Relaxed point defects in Y2MoO5 (C2/m)

Each is one defect in a periodic cell, named by the atoms that it adds and removes. Nearby atoms may have rearranged, and its site needn't be the most stable one. Unless it was free, the lattice is the bulk crystal's, which may come from another functional.

Y in place of one Mo atom (Mo7O40Y17, charge -1), loosely relaxed in r2SCAN:
64
Lattice="-5.4718 -5.6767 6.3486 5.4718 -5.6767 -6.3486 6.3458 -5.6767 6.2533" pbc="T T T"
O 6.139 -7.145 -4.485
Y 4.507 -5.705 -3.519
O 2.769 -4.239 -3.211
Y 6.875 -8.538 -2.851
O 5.218 -7.104 -1.885
Y 3.4 -8.487 -1.553
O 7.199 -8.515 -0.537
O 1.565 -8.261 -0.457
O 1.394 -5.549 -0.513
O 1.545 -2.869 -0.478
Mo 5.912 -10.163 -0.05
Mo 0.001 -7.042 -0.002
Mo 5.91 -6.871 -0.049
Mo 0.001 -1.667 -0.001
O 10.407 -11.525 0.409
O 4.622 -8.516 0.438
O 4.402 -11.354 0.488
O 4.411 -5.675 0.511
Y 8.419 -8.488 1.455
Y 2.473 -5.654 1.536
Y 2.458 -11.416 1.575
O 6.582 -12.772 1.809
O 6.596 -9.928 1.787
O 6.601 -7.103 1.787
O 0.614 -7.022 1.809
O 0.645 -4.269 1.862
O 0.738 -10.068 2.032
Y 4.944 -8.538 2.752
Y -1.026 -5.637 2.841
O 9.073 -12.771 3.082
O 3.216 -9.94 3.138
O 3.153 -7.123 3.078
O 3.131 -4.264 3.111
O 3.193 -12.8 3.174
O -2.725 -7.094 3.166
Y 7.374 -11.314 3.408
Y 1.404 -8.548 3.472
O 5.734 -12.698 4.439
O 5.7 -9.946 4.389
O -0.234 -7.095 4.44
O 5.681 -7.146 4.386
O -0.284 -9.924 4.492
O -0.25 -4.252 4.464
Y 3.874 -11.331 4.713
Y 3.889 -5.739 4.674
Y -2.035 -8.497 4.758
O 1.936 -11.354 5.739
O 1.739 -8.513 5.799
O -4.06 -5.847 5.841
O 1.945 -5.676 5.762
Y 6.346 -15.454 6.252
Mo 0.437 -10.164 6.299
Mo 6.346 -9.697 6.251
Mo 0.435 -6.871 6.3
O 4.781 -13.938 6.705
O 4.802 -8.543 6.727
O 4.953 -11.227 6.762
O -0.866 -8.514 6.801
Y 2.91 -8.498 7.84
O 1.16 -9.924 8.106
Y -0.53 -8.547 9.127
O 3.578 -9.916 9.463
Y 1.84 -11.381 9.77
O 0.137 -10.067 10.566

Mo in place of one O atom (Mo9O39Y16, charge +2), loosely relaxed in r2SCAN:
64
Lattice="-5.4718 -5.6767 6.3486 5.4718 -5.6767 -6.3486 6.3458 -5.6767 6.2533" pbc="T T T"
O 6.187 -7.099 -4.483
Y 4.458 -5.916 -3.555
O 2.995 -4.163 -3.444
O 2.661 -7.106 -3.087
Y 6.908 -8.551 -2.876
O 5.184 -7.156 -1.882
Y 3.378 -8.54 -1.497
O 7.176 -8.457 -0.557
O 1.295 -5.731 -0.454
O 1.532 -2.943 -0.541
O 1.472 -8.563 -0.338
Mo 5.907 -10.116 -0.055
Mo 5.896 -6.814 -0.112
Mo 0.015 -4.094 0.019
Mo 0.001 -1.729 0.001
Mo -0.033 -9.871 0.087
O 4.34 -5.534 0.291
O 10.498 -11.535 0.363
O 4.61 -8.479 0.444
O 4.395 -11.303 0.505
Y 8.234 -8.412 1.427
Y 2.491 -5.691 1.533
Y 2.509 -11.38 1.576
O 6.571 -12.744 1.832
O 6.618 -9.885 1.826
O 6.483 -7.018 1.766
O 0.678 -4.347 1.88
O 0.707 -7.236 1.961
Mo -0.678 -8.827 2.074
Y 4.978 -8.53 2.761
Y -1.012 -5.607 2.872
O 3.2 -12.78 3.14
O 3.146 -9.925 3.13
O 3.317 -7.039 3.106
O 3.176 -4.25 3.087
O -2.779 -4.249 3.23
Y 7.304 -11.345 3.447
Y 1.69 -8.373 3.705
O -0.112 -9.782 4.101
O 5.715 -12.774 4.426
O 5.659 -9.981 4.422
O 5.743 -7.155 4.418
O -0.248 -7.032 4.502
O -0.272 -4.23 4.483
Y 3.895 -11.388 4.718
Y 3.947 -5.632 4.701
Y -2.007 -8.472 4.791
O 1.942 -5.627 5.747
O 1.944 -11.354 5.765
O 1.765 -8.459 5.886
O -4.179 -5.721 5.959
Mo 6.315 -13.022 6.265
Mo 0.416 -10.105 6.264
Mo 0.44 -6.807 6.33
O 4.673 -14.272 6.546
O 5.069 -11.437 6.763
O 4.853 -8.592 6.839
O -0.858 -8.466 6.757
Y 2.885 -8.508 7.886
O 1.11 -9.936 8.063
Y -0.53 -8.531 9.125
O 3.614 -12.769 9.408
Y 1.826 -11.342 9.794
O 0.229 -9.994 10.674

Mo in place of one O atom (Mo9O39Y16, charge +4, atomic moments summing to 1.8 μB), loosely relaxed in r2SCAN:
64
Lattice="-5.4718 -5.6767 6.3486 5.4718 -5.6767 -6.3486 6.3458 -5.6767 6.2533" pbc="T T T"
O 6.173 -7.088 -4.523
Y 4.45 -5.9 -3.534
O 2.972 -4.163 -3.44
Y 6.911 -8.533 -2.888
O 5.182 -7.167 -1.886
Y 3.359 -8.524 -1.506
O 7.163 -8.467 -0.555
O 1.293 -5.722 -0.459
O 1.5 -2.935 -0.505
O 1.475 -8.559 -0.331
Mo 5.898 -10.066 -0.057
Mo 5.895 -6.807 -0.112
Mo 0.021 -4.143 0.019
Mo 0.002 -1.68 0.001
Mo -0.031 -9.858 0.083
O 4.34 -5.533 0.29
O 10.506 -11.532 0.364
O 4.615 -8.489 0.446
O 4.436 -11.303 0.495
Y 8.246 -8.395 1.429
Y 2.507 -5.712 1.542
Y 2.526 -11.371 1.567
O 6.553 -12.757 1.782
O 6.598 -9.886 1.789
O 6.477 -7.022 1.776
O 0.658 -4.344 1.844
O 0.697 -7.227 1.975
Mo -0.685 -8.823 2.073
Y 4.982 -8.516 2.772
Y -1.012 -5.623 2.881
O 3.19 -12.785 3.124
O 8.993 -12.785 3.143
O 3.182 -9.935 3.124
O 3.33 -7.043 3.131
O 3.149 -4.256 3.095
O -2.72 -7.093 3.175
O -2.753 -4.247 3.22
Y 7.307 -11.359 3.425
Y 1.704 -8.406 3.684
O -0.127 -9.766 4.102
O 5.722 -12.769 4.414
O 5.686 -9.981 4.46
O 5.767 -7.146 4.465
O -0.248 -4.233 4.511
O -0.233 -7.042 4.554
Y 3.882 -11.408 4.713
Y 3.918 -5.614 4.715
Y -2.03 -8.496 4.793
O 1.94 -11.359 5.765
O 1.901 -5.628 5.776
O 1.759 -8.453 5.879
O -4.179 -5.716 5.96
Mo 6.317 -13.027 6.261
Mo 0.413 -10.107 6.263
Mo 0.436 -6.854 6.331
O 4.674 -14.267 6.539
O 5.076 -11.427 6.762
O 4.899 -8.583 6.821
O -0.857 -8.465 6.755
Y 2.905 -8.524 7.87
O 1.114 -9.927 8.057
Y -0.541 -8.553 9.135
Y 1.837 -11.321 9.779
O 0.22 -10.008 10.68

Mo in place of one O atom (Mo9O39Y16, charge +6, atomic moments summing to 1.8 μB), loosely relaxed in r2SCAN:
64
Lattice="-5.4718 -5.6767 6.3486 5.4718 -5.6767 -6.3486 6.3458 -5.6767 6.2533" pbc="T T T"
O 6.166 -7.077 -4.548
Y 4.462 -5.881 -3.507
O 2.985 -4.163 -3.425
Y 6.921 -8.538 -2.898
O 5.212 -7.163 -1.85
Y 3.343 -8.536 -1.515
O 7.149 -8.454 -0.548
O 1.284 -5.722 -0.46
O 1.469 -2.931 -0.476
O 1.472 -8.554 -0.337
Mo 5.89 -10.059 -0.057
Mo 5.872 -6.845 -0.094
Mo 0.029 -4.181 0.02
Mo -0.001 -1.647 0.005
Mo -0.028 -9.847 0.076
O 4.371 -5.559 0.29
O 10.528 -11.521 0.362
O 4.447 -11.309 0.489
O 4.604 -8.478 0.455
Y 8.26 -8.421 1.431
Y 2.52 -5.734 1.539
Y 2.545 -11.363 1.567
O 6.469 -7.03 1.727
O 6.558 -12.777 1.773
O 6.588 -9.883 1.8
O 0.641 -4.35 1.803
O 0.686 -7.227 1.967
Mo -0.686 -8.815 2.078
Y 4.974 -8.534 2.789
Y -1.025 -5.636 2.888
O 3.176 -12.785 3.13
O 9.02 -12.783 3.136
O 3.199 -9.937 3.138
O 3.344 -7.045 3.138
O 3.138 -4.263 3.081
Y 7.316 -11.373 3.404
Y 1.712 -8.403 3.678
O -0.124 -9.768 4.182
O 5.718 -12.757 4.415
O 5.698 -9.986 4.509
O 5.797 -7.139 4.489
O -0.25 -4.222 4.504
O -0.234 -7.048 4.555
Y 3.855 -11.42 4.725
Y 3.902 -5.598 4.713
Y -2.055 -8.484 4.796
O 1.884 -11.345 5.746
O 1.893 -5.615 5.782
O 1.765 -8.459 5.876
O -4.186 -5.708 5.96
Mo 0.421 -10.063 6.247
Mo 6.311 -13.033 6.251
Mo 0.443 -6.855 6.321
O 4.68 -14.275 6.542
O -0.842 -8.487 6.74
O 5.083 -11.421 6.757
O 4.94 -8.574 6.817
Y 2.925 -8.516 7.861
O 1.096 -9.931 8.015
Y -0.553 -8.542 9.142
O 3.606 -12.771 9.429
O 3.581 -9.923 9.458
Y 1.843 -11.309 9.763
O 0.224 -10.009 10.676

Mo in place of one Y atom (Mo9O40Y15, charge +1, atomic moments summing to 1.9 μB), loosely relaxed in r2SCAN:
64
Lattice="-5.4718 -5.6767 6.3486 5.4718 -5.6767 -6.3486 6.3458 -5.6767 6.2533" pbc="T T T"
O 5.977 -7.026 -4.395
Mo 4.571 -5.673 -3.494
O 2.916 -7.016 -3.256
O 2.917 -4.333 -3.255
Y 6.885 -8.521 -2.863
O 5.202 -6.971 -1.935
Y 3.464 -8.479 -1.608
O 1.536 -8.576 -0.464
O 7.192 -8.505 -0.543
O 1.316 -5.674 -0.481
O 1.534 -2.767 -0.464
Mo 5.916 -6.859 -0.054
Mo 5.89 -10.158 -0.042
Mo -0.002 -9.708 0.004
Mo -0.001 -1.638 0.003
O 4.61 -8.5 0.412
O 4.379 -11.352 0.496
O 10.503 -11.351 0.483
O 4.406 -5.675 0.482
Y 8.38 -8.524 1.469
Y 2.421 -11.352 1.575
Y 2.463 -5.674 1.552
O 6.622 -12.772 1.792
O 6.621 -9.929 1.793
O 0.679 -7.088 1.847
O 6.575 -7.095 1.796
O 0.68 -4.26 1.846
O 0.501 -9.994 1.954
Y 4.932 -8.505 2.764
Y -0.986 -5.674 2.818
O 3.163 -12.775 3.111
O 3.162 -9.927 3.108
O 3.173 -7.098 3.138
O 3.172 -4.25 3.138
Y 7.385 -11.35 3.416
Y 1.415 -8.502 3.486
O 5.74 -12.768 4.376
O -0.271 -10.054 4.415
O 5.74 -9.936 4.376
O -0.246 -7.128 4.446
O 5.65 -7.082 4.439
O -0.247 -4.223 4.446
Y 3.924 -11.351 4.687
Y -2.009 -8.545 4.741
Y 3.863 -5.674 4.728
O 1.969 -11.351 5.776
O 1.72 -8.52 5.806
O 1.924 -5.674 5.77
O -4.185 -5.672 5.91
Mo 6.338 -13.002 6.258
Mo 0.445 -10.167 6.294
Mo 6.335 -9.7 6.26
Mo 0.415 -6.868 6.308
O 4.809 -14.135 6.713
O 5.049 -11.352 6.72
O 4.811 -8.568 6.714
O -0.863 -8.527 6.761
Y 2.909 -8.502 7.817
O 1.103 -9.929 8.144
Y -0.54 -8.521 9.113
O 3.595 -12.793 9.431
O 3.595 -9.908 9.432
Y 1.855 -11.35 9.792
O 0.18 -9.943 10.786

Mo in place of one Y atom (Mo9O40Y15, charge +2, atomic moments summing to 2.8 μB), loosely relaxed in r2SCAN:
64
Lattice="-5.4718 -5.6767 6.3486 5.4718 -5.6767 -6.3486 6.3458 -5.6767 6.2533" pbc="T T T"
O 5.97 -7.021 -4.4
Mo 4.559 -5.689 -3.475
O 2.922 -7.008 -3.257
O 2.922 -4.34 -3.265
Y 6.887 -8.514 -2.862
O 5.204 -6.976 -1.935
Y 3.46 -8.475 -1.598
O 1.494 -8.568 -0.461
O 7.197 -8.501 -0.544
O 1.313 -5.669 -0.483
O 1.535 -2.769 -0.471
Mo 5.918 -6.859 -0.053
Mo 5.893 -10.157 -0.043
Mo 0.007 -7.277 -0.004
O 4.611 -8.497 0.412
O 4.376 -11.354 0.488
O 10.5 -11.359 0.49
O 4.405 -5.673 0.472
Y 8.386 -8.52 1.461
Y 2.436 -11.368 1.575
Y 2.484 -5.659 1.552
O 6.618 -12.77 1.806
O 6.621 -9.922 1.794
O 0.663 -7.091 1.806
O 6.577 -7.098 1.789
O 0.68 -4.259 1.838
O 0.499 -10.003 1.913
Y 4.929 -8.503 2.761
Y -0.994 -5.656 2.831
O 3.177 -12.774 3.123
O 3.154 -9.928 3.105
O 3.154 -7.098 3.128
O 3.186 -4.252 3.143
Y 7.394 -11.333 3.398
Y 1.41 -8.513 3.49
O 5.744 -12.765 4.417
O -0.261 -10.06 4.401
O 5.738 -9.938 4.384
O -0.239 -7.123 4.436
O 5.653 -7.082 4.447
O -0.251 -4.216 4.448
Y 3.9 -11.331 4.69
Y -1.998 -8.549 4.733
Y 3.842 -5.693 4.723
O 1.97 -11.345 5.786
O 1.715 -8.52 5.807
O 1.926 -5.67 5.775
O -4.21 -5.674 5.918
Mo 6.328 -15.431 6.266
Mo 0.445 -10.166 6.296
Mo 6.34 -9.686 6.255
Mo 6.338 -7.33 6.26
Mo 0.413 -6.862 6.309
O 4.856 -14.149 6.717
O 5.078 -11.353 6.71
O 4.808 -8.569 6.719
O -0.863 -8.527 6.762
Y 2.899 -8.505 7.824
O 1.094 -9.936 8.15
Y -0.54 -8.521 9.105
O 3.605 -12.791 9.424
O 3.587 -9.908 9.443
Y 1.861 -11.37 9.778
O 0.196 -9.948 10.828
